Relaxed structures: Fm-3m Rh(110) on Pm-3m HoMg(110)

2 cells of Rh(110) on 1 of HoMg(110), with [001] along [001]; the film is strained by −0.8% and −0.8% in the plane and +0.8% along its normal. The learned potential PET-MAD placed the film on the substrate, for up to three pairs of terminations. DFT then relaxed up to 6 Å on each side of the interface, with the rest of the substrate held and the rest of the film rigid, and the same atoms of each slab alone.

The interface (5 Ho, 5 Mg and 18 Rh atoms), relaxed in r2SCAN+rVV10:
28
Lattice="3.7637 0 0 0 5.3226 0 0 0 38.4" pbc="T T F"
Mg 1.88 2.651 7.418
Ho 3.763 5.312 7.574
Ho 3.759 2.66 10.101
Mg 1.882 0 10.187
Ho 0 0 12.83
Mg 1.882 2.661 12.83
Ho 3.762 2.659 15.371
Mg 1.88 5.321 15.703
Mg 1.878 2.645 18.064
Ho 3.758 5.306 18.719
Rh 1.876 1.322 20.335
Rh 1.876 3.965 20.335
Rh 3.757 5.305 21.637
Rh 3.758 2.643 21.667
Rh 1.876 1.31 23.018
Rh 1.876 3.976 23.018
Rh 3.758 2.643 24.358
Rh 3.758 5.304 24.365
Rh 1.876 1.312 25.715
Rh 1.876 3.974 25.715
Rh 3.758 2.643 27.015
Rh 3.758 5.304 27.015
Rh 1.878 1.312 28.39
Rh 1.878 3.974 28.39
Rh 3.76 2.64 29.756
Rh 3.76 5.301 29.756
Rh 1.88 1.309 30.973
Rh 1.88 3.97 30.973

The slab of Pm-3m HoMg(110) alone (5 Ho and 5 Mg atoms), relaxed in r2SCAN+rVV10:
10
Lattice="3.7637 0 0 0 5.3226 0 0 0 24" pbc="T T F"
Mg 1.88 2.651 6.584
Ho 3.763 5.312 6.74
Ho 3.759 2.66 9.267
Mg 1.882 0 9.353
Ho 0 0 11.996
Mg 1.882 2.661 11.996
Mg 1.882 0.004 14.568
Ho 0 2.666 14.787
Ho 0 0.004 17.128
Mg 1.882 2.665 17.494

The strained slab of Fm-3m Rh(110) alone (18 Rh atoms), relaxed in r2SCAN+rVV10:
18
Lattice="3.7637 0 0 0 5.3226 0 0 0 24" pbc="T T F"
Rh 1.874 1.313 6.73
Rh 1.874 3.975 6.73
Rh 3.756 2.644 7.961
Rh 3.756 5.306 7.961
Rh 1.874 1.314 9.316
Rh 1.874 3.975 9.316
Rh 3.756 2.645 10.678
Rh 3.756 5.306 10.678
Rh 1.873 1.315 12.011
Rh 1.873 3.976 12.011
Rh 3.755 2.645 13.31
Rh 3.755 5.306 13.31
Rh 1.876 1.315 14.686
Rh 1.876 3.976 14.686
Rh 3.758 2.642 16.052
Rh 3.758 5.303 16.052
Rh 1.877 1.311 17.269
Rh 1.877 3.972 17.269
